Relaxed structures: amorphous Zn62W20Ga18 oxide

A learned potential made each cell by melting and quenching, and DFT then relaxed it at 0 K.

A cell of the glass, with its volume free (Ga8O61W8Zn25), relaxed in r2SCAN+rVV10:
102
Lattice="11.0325 0 0 0 11.0325 0 0 0 11.0325" pbc="T T T"
Ga 8.528 4.658 0.076
O 5.317 6.388 0.128
O 7.866 8.492 0.715
O 3.868 0.098 0.834
O 7.393 3.282 0.876
Ga 9.289 7.356 0.898
O 2.237 8.681 0.922
O 1.313 5.504 1.09
O 8.094 5.913 1.444
Zn 6.42 7.359 1.44
Ga 5.521 10.547 1.387
Zn 9.027 2.458 1.659
W 2.349 3.761 1.761
Zn 5.811 2.589 1.946
O 5.307 8.859 2.143
O 3.683 2.553 2.155
O 10.498 7.85 2.223
Zn 2.896 0.693 2.36
O 6.386 0.784 2.367
Zn 3.56 8.323 2.374
Zn 0.955 9.186 2.372
O 9.424 0.847 2.512
O 0.974 3.003 2.54
O 3.151 5.039 2.798
Zn 0.905 6.483 2.785
O 1.212 10.998 2.896
O 9.047 3.881 3.078
Ga 7.626 5.116 3.082
O 6.211 6.46 3.212
Zn 7.896 10.973 3.2
O 2.183 7.791 3.537
O 6.258 3.785 3.555
Ga 10.846 0.854 3.663
Zn 4.853 5.202 3.702
O 7.79 9.219 3.803
O 3.978 10.892 3.803
Zn 9.371 8.3 4.003
O 0.624 5.237 4.227
Zn 6.278 8.17 4.23
Ga 10.288 4 4.381
O 8.628 6.171 4.444
O 10.656 2.281 4.891
Zn 2.257 4.827 5.121
O 4.578 8.587 5.083
O 10.217 10.85 5.122
Zn 6.645 2.837 5.221
O 10.754 8.003 5.185
O 3.975 5.595 5.352
Zn 2.907 7.404 5.376
W 3.832 10.231 5.445
O 2.612 0.894 5.763
O 7.765 1.398 5.784
Zn 0.011 6.341 5.939
Zn 0.405 9.597 5.936
O 4.678 2.818 5.99
Ga 9.603 1.264 6.15
O 9.853 4.691 6.118
O 6.926 7.35 6.057
O 2.32 9.383 6.075
W 8.073 6.039 6.21
O 1.702 3.381 6.408
O 6.967 4.582 6.369
O 5.033 10.933 6.555
O 1.806 6.36 6.702
W 3.126 2.279 6.781
Zn 4.999 4.811 6.834
Zn 6.746 0.527 7.214
Zn 10.872 3.665 7.442
O 9.094 6.68 7.561
O 10.671 10.087 7.679
O 10.084 1.98 7.794
O 5.121 6.333 7.995
O 3.546 4.063 8.102
Ga 2.286 5.432 8.22
O 6.221 2.143 8.256
O 7.563 10.258 8.333
O 3.168 1.537 8.395
O 0.563 4.921 8.777
Zn 10.356 6.665 8.945
O 1.914 10.215 9.206
W 0.19 9.789 9.323
O 6.74 7.795 9.365
O 7.558 4.276 9.501
W 4.825 7.085 9.576
O 0.625 7.932 9.61
O 4.284 8.767 9.608
Zn 9.907 1.727 9.727
O 3.037 6.347 9.669
Zn 3.614 2.873 9.755
W 6.807 2.643 9.865
O 9.401 8.947 9.864
W 7.573 9.302 9.857
O 8.013 1.372 10.163
O 10.74 0.127 10.401
Zn 3.122 9.959 10.626
Zn 0.376 4.474 10.702
O 9.803 6.048 10.678
O 5.21 2.62 10.782
O 6.387 10.314 10.776
O 9.939 3.281 11.013
O 2.228 3.405 10.967
Zn 1.778 7.093 10.988

A cell of the glass, with its volume free (Ga6O58W8Zn25), relaxed in r2SCAN+rVV10:
97
Lattice="10.897 0 0 0 10.897 0 0 0 10.897" pbc="T T T"
O 1.64 6.871 0.033
W 10.789 7.527 0.035
O 3.393 1.924 0.094
Ga 3.397 3.757 0.442
O 8.123 3.556 0.646
O 10.124 5.861 0.573
O 9.307 8.417 0.696
O 5.721 0.971 0.818
O 4.927 7.258 0.782
O 1.608 3.843 0.981
O 3.967 9.854 1.08
Zn 6.487 2.726 1.306
W 3.936 0.691 1.384
Zn 7.884 7.013 1.442
Zn 0.769 1.983 1.468
O 4.807 3.85 1.647
O 2.005 0.58 1.77
Zn 5.597 8.888 1.766
O 0.554 8.246 1.894
Zn 5.032 5.865 2.134
Zn 8.881 3.667 2.383
O 7.501 8.664 2.546
Zn 9.591 8.743 2.632
Zn 1.328 9.91 2.558
O 10.568 2.785 2.794
Zn 1.132 4.27 2.899
O 6.862 6.057 2.852
Zn 1.826 7.158 2.948
O 3.345 5.889 3.137
O 4.313 1.058 3.166
O 7.152 2.756 3.182
Zn 4.184 3.097 3.364
O 5.367 8.3 3.65
O 2.421 8.898 3.719
O 10.437 10.144 3.707
O 0.664 5.855 3.795
O 2.332 3.113 3.891
O 9.007 7.369 4.088
O 8.999 4.441 4.212
Zn 6.945 4.56 4.254
W 7.139 7.777 4.284
Zn 7.337 1.586 4.614
Zn 10.034 2.805 4.712
Ga 10.02 5.903 4.743
Ga 3.867 8.591 4.692
O 4.975 4.142 4.78
Ga 3.62 5.452 4.923
Zn 4.122 0.517 5.102
O 9.095 1.081 5.334
O 6.678 6.458 5.431
O 7.338 9.186 5.355
W 10.307 10.555 5.484
Ga 2.002 2.902 5.682
O 3.714 7.097 5.697
O 1.004 0.241 5.781
O 5.968 1.135 5.801
O 4.367 9.726 6.07
O 0.275 3.035 6.208
O 3.327 1.783 6.266
O 7.112 3.953 6.29
O 2.687 4.596 6.339
O 10.009 9.017 6.324
Zn 5.233 2.9 6.38
O 10.166 5.882 6.555
Zn 6.216 10.227 6.553
Zn 4.123 7.741 7.417
W 6.797 5.331 7.461
Zn 9.603 7.498 7.451
Zn 10.662 4.321 7.551
O 5.033 5.735 7.605
O 7.771 6.803 7.775
O 10.19 0.106 8.134
O 4.307 3.332 8.098
Zn 3.53 1.531 8.235
O 2.659 6.576 8.221
W 3.126 4.84 8.258
O 7.061 9.965 8.252
O 1.986 0.627 8.832
O 1.567 4.069 8.761
O 7.051 4.386 8.921
O 4.994 0.598 9.06
O 4.655 8.173 9.147
O 10.379 7.407 9.196
O 9.881 4.063 9.321
W 0.414 0.161 9.472
W 6.514 10.851 9.699
O 7.803 1.153 9.892
Zn 9.086 2.501 10.15
O 3.721 5.041 10.083
Zn 8.433 5.079 10.226
Ga 6.053 7.666 10.174
O 0.593 9.5 10.321
Zn 3.379 7.221 10.374
Zn 0.506 4.603 10.474
O 7.438 6.631 10.556
O 10.719 1.442 10.674
O 6.515 9.421 10.871

A cell of the glass, with its volume free (Ga8O61W8Zn25), relaxed in r2SCAN+rVV10:
102
Lattice="10.9046 0 0 0 10.9046 0 0 0 10.9046" pbc="T T T"
O 0.389 2.443 0.124
O 3.825 3.236 0.346
O 8.938 5.338 0.389
Zn 6.03 9.461 0.447
W 10.557 6.114 0.469
O 5.08 6.503 0.589
O 2.354 7.304 0.85
O 2.512 0.524 0.987
O 8.305 2.186 0.986
Zn 2.091 2.492 0.98
Ga 1.052 10.23 1.24
O 0.799 5.031 1.296
Ga 10.097 1.944 1.419
O 10.386 7.634 1.368
Zn 9.008 9.431 1.458
O 7.232 10.261 1.563
O 10.343 0.119 1.686
W 3.915 7.279 1.673
Ga 7.126 1.127 2.029
Zn 3.985 10.812 2.176
O 4.495 8.904 2.28
O 5.941 4.344 2.415
O 5.332 1.413 2.483
Zn 4.317 3.214 2.649
O 1.507 9.238 2.715
O 2.332 3.302 2.758
O 7.093 7.037 2.755
O 10.475 3.034 2.88
Ga 0.83 4.408 3.129
O 3.712 6.175 3.087
Zn 0.148 7.9 3.337
O 9.321 8.982 3.343
W 6.776 5.463 3.508
O 8.07 1.259 3.609
O 3.071 0.622 3.721
O 0.206 6.005 3.854
Zn 9.521 10.862 3.903
O 8.338 4.696 4.029
Zn 8.994 2.835 4.071
Zn 7.606 8.543 4.08
Ga 1.749 10.226 4.28
Zn 4.874 1.194 4.437
Zn 1.944 2.098 4.425
O 0.454 0.652 4.578
O 4.381 3.218 4.688
Zn 3.869 5.225 4.818
O 6.291 9.582 4.903
O 5.844 5.805 4.991
Zn 9.621 5.936 5.037
O 1.213 3.858 5.161
O 0.632 8.692 5.213
Zn 4.854 8.622 5.516
O 3.084 9.687 5.498
O 8.384 7.279 5.618
O 8.995 10.512 5.809
O 9.481 2.528 5.948
O 3.628 7.204 5.91
Zn 9.723 8.745 6.036
O 5.043 0.74 6.3
Zn 10.51 0.766 6.328
O 2.553 1.388 6.36
Ga 2.019 8.201 6.355
Zn 7.074 10.731 6.355
Zn 3.993 2.873 6.568
O 3.161 4.721 6.659
O 10.079 4.918 6.684
W 0.981 4.773 6.758
O 7.294 4.346 6.883
Zn 7.236 6.338 6.904
O 1.294 6.546 7.011
W 3.479 10.872 7.137
W 8.393 3.032 7.315
O 7.365 1.625 7.46
Ga 3.897 6.183 7.495
O 4.726 9.431 7.537
O 2.016 9.578 7.696
O 7.459 9.493 7.884
O 5.636 6.541 8.03
O 10.068 8.659 8.005
O 10.726 0.865 8.174
O 1.155 3.773 8.202
O 4.604 3.128 8.375
O 8.232 6.661 8.706
Zn 0.364 10.075 8.732
O 3.4 0.704 8.774
O 3.347 7.211 8.9
W 8.459 8.468 8.918
O 9.159 3.285 8.959
Ga 4.936 8.3 8.994
Zn 0.154 2.399 9.17
O 0.293 6.504 9.766
Zn 6.482 6.186 9.95
Zn 1.832 7.739 9.869
W 5.142 2.955 10.046
O 6.614 8.168 9.974
O 6.459 4.234 10.223
Zn 3.011 10.518 10.241
O 5.855 1.408 10.387
O 1.207 9.543 10.406
O 4.332 9.216 10.535
O 9.027 9.178 10.453
Zn 8.28 3.634 10.682
